Relaxed surfaces of TaHf7C8 (Fm-3m)

Miller indices refer to the conventional cell with roughly a = 9.2 Å. A slab's termination, or an adsorbate's site, needn't be the most stable one. Unless it was free, the lattice is the bulk crystal's, which may come from another functional.

A (100) slab (16 C, 14 Hf and 2 Ta atoms), relaxed in RPBE with the first 16 atoms held:
32
Lattice="6.5778 0 0 0 6.5778 0 0 0 22.0136" pbc="T T F"
C 0 0 6.255
C 3.289 0 6.253
C 0 3.289 6.253
C 3.289 3.289 6.316
Hf 1.645 1.645 6.367
Hf 4.933 1.645 6.367
Hf 1.645 4.933 6.367
Hf 4.933 4.933 6.367
Hf 0 0 8.612
Hf 3.289 0 8.612
C 1.67 1.67 8.612
C 4.907 1.67 8.612
Hf 0 3.289 8.612
Ta 3.289 3.289 8.612
C 1.67 4.907 8.612
C 4.907 4.907 8.612
C 3.289 0 10.946
Hf 1.653 1.653 10.906
Hf 4.925 1.653 10.906
C 0 3.289 10.946
C 3.289 3.289 10.919
Hf 1.653 4.925 10.906
Hf 4.925 4.925 10.906
C 0 0 10.973
Ta 0 0 13.072
Hf 3.289 0 13.188
Hf 0 3.289 13.188
Hf 3.289 3.289 13.173
C 1.61 1.61 13.283
C 4.968 1.61 13.283
C 1.61 4.968 13.283
C 4.968 4.968 13.283

A (100) slab (16 C, 14 Hf and 2 Ta atoms), relaxed in RPBE with the first 16 atoms held:
32
Lattice="6.5778 0 0 0 6.5778 0 0 0 22.0136" pbc="T T F"
C 1.61 1.61 6.216
C 4.968 1.61 6.216
C 1.61 4.968 6.216
C 4.968 4.968 6.216
Hf 3.289 0 6.314
Hf 0 3.289 6.314
Hf 3.289 3.289 6.34
Ta 0 0 6.425
C 0 0 8.539
C 3.289 0 8.576
Hf 1.644 1.644 8.576
Hf 4.933 1.644 8.576
C 0 3.289 8.576
C 3.289 3.289 8.612
Hf 1.644 4.933 8.576
Hf 4.933 4.933 8.576
Hf 0 0 10.873
Hf 3.289 0 10.876
C 1.669 1.669 10.898
C 4.909 1.669 10.898
Hf 0 3.289 10.876
Ta 3.289 3.289 10.865
C 1.669 4.909 10.898
C 4.909 4.909 10.898
Hf 1.645 1.645 13.134
Hf 4.932 1.645 13.134
Hf 1.645 4.932 13.134
Hf 4.932 4.932 13.134
C 0 0 13.244
C 3.289 0 13.245
C 0 3.289 13.245
C 3.289 3.289 13.189

A (100) slab with H added as an adsorbate (16 C, 1 H, 14 Hf and 2 Ta atoms), relaxed in RPBE with the first 16 atoms held:
33
Lattice="6.5778 0 0 0 6.5778 0 0 0 22.0136" pbc="T T F"
C 1.61 1.61 6.216
C 4.968 1.61 6.216
C 1.61 4.968 6.216
C 4.968 4.968 6.216
Hf 3.289 0 6.314
Hf 0 3.289 6.314
Hf 3.289 3.289 6.34
Ta 0 0 6.425
C 0 0 8.539
C 3.289 0 8.576
Hf 1.644 1.644 8.576
Hf 4.933 1.644 8.576
C 0 3.289 8.576
C 3.289 3.289 8.612
Hf 1.644 4.933 8.576
Hf 4.933 4.933 8.576
Ta 3.289 3.289 10.833
Hf 0 0 10.871
Hf 3.289 0.001 10.864
C 1.665 1.665 10.903
C 4.913 1.665 10.903
Hf 0 3.289 10.863
C 1.666 4.913 10.902
C 4.912 4.913 10.902
Hf 1.675 1.676 13.112
Hf 4.903 1.676 13.112
Hf 1.675 4.904 13.112
Hf 4.902 4.904 13.112
C 3.289 0.003 13.238
C 0 3.292 13.238
C 3.289 3.29 13.209
C 0 0 13.299
H 0 6.565 14.424

A (100) slab with H added as an adsorbate (16 C, 1 H, 14 Hf and 2 Ta atoms), relaxed in RPBE with the first 16 atoms held:
33
Lattice="6.5778 0 0 0 6.5778 0 0 0 22.0136" pbc="T T F"
C 0 0 6.255
C 3.289 0 6.253
C 0 3.289 6.253
C 3.289 3.289 6.316
Hf 1.645 1.645 6.367
Hf 4.933 1.645 6.367
Hf 1.645 4.933 6.367
Hf 4.933 4.933 6.367
Hf 0 0 8.612
Hf 3.289 0 8.612
C 1.67 1.67 8.612
C 4.907 1.67 8.612
Hf 0 3.289 8.612
Ta 3.289 3.289 8.612
C 1.67 4.907 8.612
C 4.907 4.907 8.612
Hf 1.655 1.656 10.88
Hf 4.925 1.654 10.897
C 3.29 3.29 10.927
Hf 1.654 4.926 10.897
Hf 4.922 4.922 10.911
C 0.001 0.002 10.982
C 6.574 3.295 10.957
C 3.295 6.574 10.957
Ta 0.049 0.047 13.061
Hf 3.269 0.026 13.165
Hf 0.025 3.269 13.165
Hf 3.261 3.259 13.153
C 1.613 1.616 13.282
C 4.974 1.617 13.291
C 1.614 4.978 13.291
C 4.969 4.972 13.347
H 4.857 4.836 14.461
